Relaxed surfaces of Ba3La4O9 (R3)

Miller indices refer to the conventional cell with roughly a = 6.4 Å, c = 27.2 Å. A slab's termination, or an adsorbate's site, needn't be the most stable one. Unless it was free, the lattice is the bulk crystal's, which may come from another functional.

A (0001) slab (6 Ba, 8 La and 18 O atoms), relaxed in r2SCAN with the first 13 atoms held:
32
Lattice="6.3635 0 0 -3.1818 5.511 0 0 0 33.1593" pbc="T T F"
La 0 3.674 13.479
Ba 3.182 1.837 14.245
O -0.676 1.938 15.147
O 1.841 3.956 15.147
O -1.165 5.128 15.147
La 0 0 16.232
La 0 3.674 16.927
O -0.594 1.79 18.192
O 1.929 4.101 18.192
O -1.334 5.13 18.192
Ba 3.182 1.837 18.907
La 0 0 19.726
Ba 0 3.674 20.733
La 0 0 8.214
O 1.817 0.251 9.319
O 5.238 1.448 9.319
O 2.491 3.812 9.319
Ba 0 3.674 10.036
La 3.182 1.837 10.597
Ba 0 0 12.006
O 3.746 0.014 12.065
O 1.321 2.259 12.065
O 4.478 3.237 12.065
O 4.429 0.442 21.033
O 1.35 1.454 21.033
O 3.766 3.615 21.033
La 3.182 1.837 22.575
Ba 0 0 23.12
O -1.147 2.161 23.883
O 1.884 3.438 23.883
O -0.737 5.424 23.883
La 0 3.674 24.882

A (01-12) slab (9 Ba, 12 La and 27 O atoms), relaxed in r2SCAN with the first 20 atoms held:
48
Lattice="6.3635 0 0 0 9.7458 0 0 0 30.6152" pbc="T T F"
Ba 0 5.591 12.26
O 2.506 6.464 12.506
Ba 3.182 2.546 13.004
O 0.609 2.882 13.166
O 2.588 9.229 13.792
Ba 0 0.163 14.018
O 5.198 5.589 14.657
La 3.182 6.739 14.711
O 4.489 2.055 15.198
La 0 3.496 15.374
O 1.841 5.147 15.741
O 5.029 8.411 15.802
La 3.182 0.229 16.028
O 1.266 1.658 16.174
La 0 6.69 16.674
O 1.929 8.023 16.755
Ba 3.182 3.513 17.364
O 5.687 4.387 17.611
Ba 0 0.469 18.109
O 3.79 0.805 18.271
Ba 6.221 3.972 7.816
O 3.884 4.385 8.103
O 5.797 1.58 8.681
Ba 3.25 2.1 9.068
La 6.346 8.929 9.728
O 1.777 7.608 9.784
O 1.247 4.073 9.941
La 3.154 5.566 9.987
O 4.934 7.239 10.524
O 1.69 0.645 10.784
La 6.343 2.346 10.979
O 4.348 3.679 11.03
O 5.079 0.336 11.531
La 3.121 8.651 11.589
O 5.851 7.615 18.775
Ba 3.124 7.741 19.235
O 2.158 3.546 19.68
La 6.305 4.535 19.818
O 1.272 9.67 20.477
La 3.167 1.325 20.566
O 4.676 6.003 20.85
O 1.464 6.118 20.914
O 5.022 3.018 21.011
La 6.195 7.839 21.036
O 4.663 9.514 21.432
La 3.047 4.561 21.621
O 2.217 2.549 22.438
Ba 6.34 1.504 22.467

A (02-27) slab (15 Ba, 20 La and 45 O atoms), relaxed in r2SCAN with the first 22 atoms held:
80
Lattice="6.3635 0 0 3.1818 22.165 0 0 0 26.2114" pbc="T T F"
O 4.448 1.558 11.196
O 5.023 5.054 11.578
O 1.847 8.215 12.389
O 7.67 11.654 12.581
Ba 6.364 3.089 12.781
La 3.182 6.34 12.841
Ba 6.364 22.121 12.804
O 8.38 15.217 12.869
O 5.769 18.958 12.865
O 0.609 0.245 13.039
La 6.364 9.685 12.968
La 3.182 13.015 13.085
O 2.506 3.883 13.222
O 5.11 7.618 13.227
La 6.364 16.324 13.186
Ba 3.182 19.568 13.242
O 4.448 11.042 13.44
O 5.023 14.537 13.823
O 8.211 17.699 14.633
O 7.67 21.138 14.826
Ba 3.182 9.439 15.049
Ba 6.364 12.573 15.026
O 5.695 0.523 8.442
O 4.284 10.781 8.42
Ba 6.232 3.044 8.483
Ba 3.485 6.1 8.45
La 3.069 12.808 8.521
O 4.545 14.666 8.55
La 6.217 16.109 8.54
O 3.81 3.585 8.56
La 6.105 9.64 8.557
O 5.743 7.079 8.716
Ba 3.227 0.753 8.797
O 7.678 18.162 8.758
La 3.028 19.578 8.756
O 7.783 14.527 8.996
O 7.64 11.251 9.134
O 4.486 18.026 9.116
O 5.045 20.954 9.955
O 1.32 2.164 10.331
Ba 3.091 15.869 10.409
O 2.094 5.717 10.499
La 6.241 18.968 10.533
Ba 6.369 12.971 10.642
La 0.034 0.203 10.726
O 5.681 9.226 10.676
O 3.622 12.932 10.738
O 8.404 20.182 10.819
La 3.167 3.557 10.943
O 6.121 16.477 10.889
La 6.394 6.871 10.985
Ba 3.111 10.178 10.959
La 3.218 15.798 15.023
O 5.405 2.672 15.108
O 2.907 6.257 15.118
O 6.907 9.943 15.245
La 6.361 19.181 15.24
La 6.403 0.334 15.408
O 2.419 13.572 15.36
La 3.1 3.686 15.52
O 5.186 17.081 15.486
Ba 6.243 6.653 15.641
O 4.374 20.4 15.722
O 1.917 1.685 16.212
O 4.358 11.384 16.766
O 4.619 8.168 16.917
O 1.476 4.66 16.988
O 4.581 4.693 17.136
Ba 3.165 18.609 17.18
La 6.216 3.139 17.299
O 2.697 15.945 17.34
Ba 6.436 22.046 17.334
O 1.302 8.021 17.381
La 6.221 9.865 17.388
La 2.937 12.911 17.445
O 5.451 0.827 17.526
La 3.021 6.59 17.464
Ba 6.604 16.338 17.514
O 7.035 18.751 17.5
O 7.358 12.062 17.642

A (10-17) slab (24 Ba, 32 La and 72 O atoms), relaxed in r2SCAN with the first 52 atoms held:
128
Lattice="12.727 0 0 -3.1818 15.711 0 0 0 28.4662" pbc="T T F"
O -0.676 4.946 12.227
O 5.687 4.946 12.227
Ba 0 11.7 12.374
Ba 6.364 11.7 12.374
La 0 7.156 12.452
La 6.364 7.156 12.452
La 0 2.567 12.595
La 6.364 2.567 12.595
O 0.609 0.278 12.699
O 6.972 0.278 12.699
La 3.182 13.673 12.759
La 9.545 13.673 12.759
La 3.182 9.058 12.939
La 9.545 9.058 12.939
Ba 3.182 0.045 12.99
Ba 9.545 0.045 12.99
Ba 3.182 4.51 13.023
Ba 9.545 4.51 13.023
O 2.588 11.327 12.986
O 8.951 11.327 12.986
O 2.016 6.846 13.561
O 8.38 6.846 13.561
O 4.489 2.073 13.959
O 10.852 2.073 13.959
O -1.34 7.805 14.234
O 5.023 7.805 14.234
O -1.334 13.104 14.233
O 5.029 13.104 14.233
O 1.266 2.935 14.565
O 7.63 2.935 14.565
O 1.929 13.946 14.824
O 8.292 13.946 14.824
O 2.506 9.456 15.393
O 8.869 9.456 15.393
Ba 0 0.499 15.54
Ba 6.364 0.499 15.54
La 3.182 11.666 15.618
La 9.545 11.666 15.618
La 3.182 7.077 15.761
La 9.545 7.077 15.761
La 3.182 2.473 15.925
La 9.545 2.473 15.925
O 3.79 4.788 15.866
O 10.154 4.788 15.866
La 0 13.569 16.105
La 6.364 13.569 16.105
O 2.588 0.127 16.152
O 8.951 0.127 16.152
Ba 0 4.555 16.157
Ba 6.364 4.555 16.157
Ba 0 9.021 16.189
Ba 6.364 9.021 16.189
O 4.773 4.331 8.436
Ba 3.646 6.574 8.419
O 4.168 9.137 8.607
O 1.879 4.677 8.666
O 10.473 9.361 8.678
O 8.649 13.809 8.698
O 8.762 4.621 8.974
O 2.714 0.365 9.168
O 8.841 0.327 9.266
La 3.269 2.758 9.329
Ba 9.478 7.18 9.379
La 6.54 13.769 9.426
La 9.526 2.514 9.485
La 0.009 13.813 9.531
La -0.225 9.227 9.593
La 6.172 9.169 9.569
O 0.576 11.525 9.645
Ba 0.167 0.046 9.742
Ba 9.409 11.466 9.675
La 6.506 4.551 9.77
O 6.807 11.422 9.794
La 0.076 4.64 9.852
O 6.033 6.794 9.878
Ba 6.471 0.043 9.977
O -0.683 6.859 9.992
Ba 3.123 10.98 9.976
O 11.719 2.476 10.201
O 5.307 2.319 10.454
O 4.357 13.322 10.716
O -1.698 13.393 10.883
O 1.865 3.296 11.205
O 8.101 8.56 11.193
O 1.592 8.795 11.289
O 8.403 2.896 11.385
O 1.263 14.184 11.371
O 7.525 14.053 11.549
O 5.1 9.415 11.639
O -1.271 9.471 11.678
O 5.189 11.313 16.813
O -1.323 11.273 16.932
O 1.255 6.64 17.145
O 11.577 2.224 17.272
O 7.684 6.609 17.308
O 1.599 12.16 17.257
O 5.074 1.891 17.364
O 8.187 12.105 17.448
O 4.613 7.423 17.733
O 10.771 7.404 17.826
O 8.36 2.732 18.036
O 2.063 2.533 18.334
Ba 9.657 5.001 18.545
O -0.777 13.987 18.532
La 3.249 0.425 18.607
Ba 9.518 9.652 18.583
O 5.917 13.92 18.6
La 9.622 0.465 18.722
Ba 3.258 5.056 18.773
O 0.484 9.36 18.84
O 6.925 9.262 18.98
La 6.061 11.512 18.954
La -0.118 11.603 18.967
La 6.329 6.991 19.067
Ba 3.041 9.281 19.056
La -0.057 2.464 19.217
O -0.638 4.696 19.182
O 5.858 4.686 19.215
La 0.186 7.014 19.175
Ba 9.479 13.576 19.243
La 6.406 2.27 19.279
O 11.804 0.384 19.619
O 5.02 0.334 19.837
O -2.154 11.452 19.916
O 2.279 6.978 19.988
O 4.119 11.521 19.967
Ba 3.579 14.107 20.029
O 7.92 0.657 20.078

A (01-15) slab (18 Ba, 24 La and 54 O atoms), relaxed in r2SCAN with the first 34 atoms held:
96
Lattice="12.727 0 0 3.1818 12.8781 0 0 0 27.3886" pbc="T T F"
Ba 6.364 8.947 11.763
Ba 12.727 8.947 11.763
O 5.029 1.185 12.27
O 11.393 1.185 12.27
O 2.506 9.652 12.335
O 8.869 9.652 12.335
La 3.182 12.138 12.388
La 9.545 12.138 12.388
O 1.929 0.451 12.991
O 8.292 0.451 12.991
La 3.182 2.531 13.097
La 9.545 2.531 13.097
O 4.489 4.537 13.059
O 10.852 4.537 13.059
O 1.266 3.786 13.798
O 7.63 3.786 13.798
La 6.364 5.79 13.792
La 12.727 5.79 13.792
O 5.198 7.996 13.962
O 11.562 7.996 13.962
La 3.182 9.03 14.468
La 9.545 9.03 14.468
O 8.951 11.681 14.611
O 15.315 11.681 14.611
O 1.841 7.161 14.783
O 8.205 7.161 14.783
Ba 6.364 1.927 15.102
Ba 12.727 1.927 15.102
Ba 6.364 12.215 15.088
Ba 12.727 12.215 15.088
O 3.79 2.171 15.384
O 10.154 2.171 15.384
Ba 3.182 5.017 15.626
Ba 9.545 5.017 15.626
Ba 12.554 0.091 8.171
O 10.435 1.171 8.587
O 2.102 0.944 8.656
La 2.955 3.211 8.691
La 9.519 3.32 8.758
O 1.36 4.644 8.98
O 7.833 4.725 9.15
La 6.325 6.433 9.224
La 12.658 6.472 9.266
O 4.68 4.601 9.391
O 11.035 4.702 9.606
O 7.85 8.149 9.704
O 14.186 8.151 9.695
La 9.468 9.721 9.935
La 3.155 9.559 10.03
O 4.63 7.846 10.116
O 10.994 7.939 10.106
O 14.796 11.784 10.159
O 8.19 11.696 10.35
La 3.14 0.046 10.602
La 9.623 0.096 10.581
O 8.853 2.395 10.739
O 2.664 2.7 10.841
O 11.3 11.167 10.869
O 4.892 11.115 10.956
Ba 6.321 3.366 11.093
Ba 12.728 3.379 11.133
Ba 3.158 5.918 11.122
Ba 9.447 6.142 11.172
O 6.741 6.113 11.561
O 13.18 6.091 11.559
O 11.957 5.714 16.23
O 5.606 5.813 16.204
La 12.764 8.121 16.191
La 6.384 8.159 16.162
O 4.98 10.087 16.317
O 11.357 10.003 16.389
O 7.877 0.463 16.81
O 8.242 9.46 16.843
O 14.604 9.469 16.873
La 3.153 11.513 16.963
La 9.478 11.612 17.065
O 1.175 0.696 17.195
La 3.286 2.005 17.591
La 9.434 2.022 17.589
O 1.713 3.945 17.642
O 8.212 4.05 17.61
O 7.379 12.639 17.565
O 14.005 12.825 18.044
La 12.609 5.019 18.221
La 6.27 5.103 18.204
O 4.821 3.518 18.309
O 12.396 7.581 18.485
O 5.884 7.723 18.482
Ba 9.81 8.292 18.51
O 11.368 3.096 18.63
Ba 3.4 8.364 18.671
Ba 6.359 10.585 18.712
Ba 12.636 10.642 18.69
O 10.171 10.515 19.105
O 3.838 10.681 19.128
Ba 12.619 1.124 19.288
